Relaxed surfaces of MgPo (P63mc)

Miller indices refer to the conventional cell with roughly a = 4.7 Å, c = 7.6 Å. A slab's termination, or an adsorbate's site, needn't be the most stable one. Unless it was free, the lattice is the bulk crystal's, which may come from another functional.

A (10-10) slab (8 Mg and 8 Po atoms), relaxed in r2SCAN:
16
Lattice="4.7091 0 0 0 7.6862 0 0 0 27.914" pbc="T T F"
Po 2.355 3.031 6.888
Mg 2.355 0.471 7.912
Mg 0 3.696 8.382
Po 0 6.678 8.551
Po 0 2.809 11.17
Mg 0 7.603 11.3
Mg 2.355 3.74 12.545
Po 2.355 6.633 12.644
Po 2.355 2.79 15.27
Mg 2.355 7.583 15.369
Mg 0 3.76 16.614
Po 0 6.652 16.744
Po 0 2.835 19.363
Mg 0 7.539 19.532
Mg 2.355 4.314 20.002
Po 2.355 6.874 21.026

A (11-20) slab (14 Mg and 14 Po atoms), relaxed in r2SCAN:
28
Lattice="7.6862 0 0 0 8.1564 0 0 0 28.4473" pbc="T T F"
Po 2.943 1.507 6.954
Po 6.786 6.649 6.954
Mg 0.337 0.869 7.785
Mg 4.18 7.287 7.785
Mg 3.76 2.69 9.417
Mg 7.603 5.467 9.417
Po 6.682 2.708 9.515
Po 2.839 5.448 9.515
Po 2.828 1.366 11.839
Po 6.671 6.79 11.839
Mg 7.616 1.367 11.891
Mg 3.773 6.789 11.891
Mg 3.762 2.702 14.224
Po 6.65 2.734 14.224
Po 2.807 5.423 14.224
Mg 7.605 5.454 14.224
Po 2.828 1.366 16.608
Mg 7.616 1.367 16.556
Mg 3.773 6.789 16.556
Po 6.671 6.79 16.608
Po 6.682 2.708 18.933
Po 2.839 5.448 18.933
Mg 3.76 2.69 19.031
Mg 7.603 5.467 19.031
Mg 0.337 0.869 20.663
Mg 4.18 7.287 20.663
Po 2.943 1.507 21.493
Po 6.786 6.649 21.493

A (21-30) slab (14 Mg and 14 Po atoms), relaxed in r2SCAN:
28
Lattice="7.6862 0 0 0 12.4591 0 0 0 24.0823" pbc="T T F"
Po 2.935 9.909 6.969
Po 6.754 6.95 7.54
Mg 0.344 9.42 7.9
Mg 4.147 7.732 8.243
Po 2.909 1.875 8.37
Mg 3.627 11.669 9.125
Po 6.61 11.555 9.196
Mg 0.361 1.551 9.411
Po 2.806 6.189 10.244
Mg 7.565 6.251 10.177
Mg 3.736 3.42 10.596
Po 6.646 3.568 10.839
Po 2.77 10.711 11.756
Mg 7.536 10.675 11.793
Mg 3.693 8.013 12.289
Po 6.613 7.978 12.326
Po 2.803 2.661 13.244
Mg 7.579 2.81 13.487
Po 6.649 0.041 13.838
Mg 3.722 12.438 13.905
Mg 4.204 4.678 14.672
Po 2.767 7.133 14.886
Mg 7.47 7.02 14.958
Po 6.752 4.354 15.712
Mg 0.304 10.956 15.839
Mg 4.187 9.268 16.182
Po 2.911 11.739 16.542
Po 6.778 8.78 17.113

A (20-21) slab (14 Mg and 14 Po atoms), relaxed in r2SCAN with the first 12 atoms held:
28
Lattice="4.7091 0 0 2.3545 15.9041 0 0 0 28.4449" pbc="T T F"
Mg 4.709 10.452 11.43
Po 4.709 1.401 11.842
Po 4.709 13.242 12.171
Mg 4.709 6.04 13.073
Mg 2.355 1.977 13.401
Po 4.709 8.831 13.813
Po 2.355 4.767 14.142
Mg 4.709 13.469 15.044
Mg 2.355 9.406 15.372
Po 2.355 0.356 15.784
Po 2.355 12.197 16.113
Mg 2.355 4.994 17.015
Po 2.349 2.763 7.751
Mg 4.71 15.891 8.073
Po 2.356 14.289 8.205
Mg 4.704 2.913 9.326
Po 2.352 10.119 9.833
Mg 2.368 7.381 9.99
Po 4.723 5.801 10.233
Mg 2.354 14.503 11.009
Mg 4.71 1.475 17.035
Po 2.333 7.973 17.925
Po 4.712 3.985 18.318
Mg 4.688 9.473 18.296
Mg 2.357 12.61 18.911
Po 2.354 15.543 19.674
Po 4.718 11.482 20.37
Mg 4.709 14.318 20.386
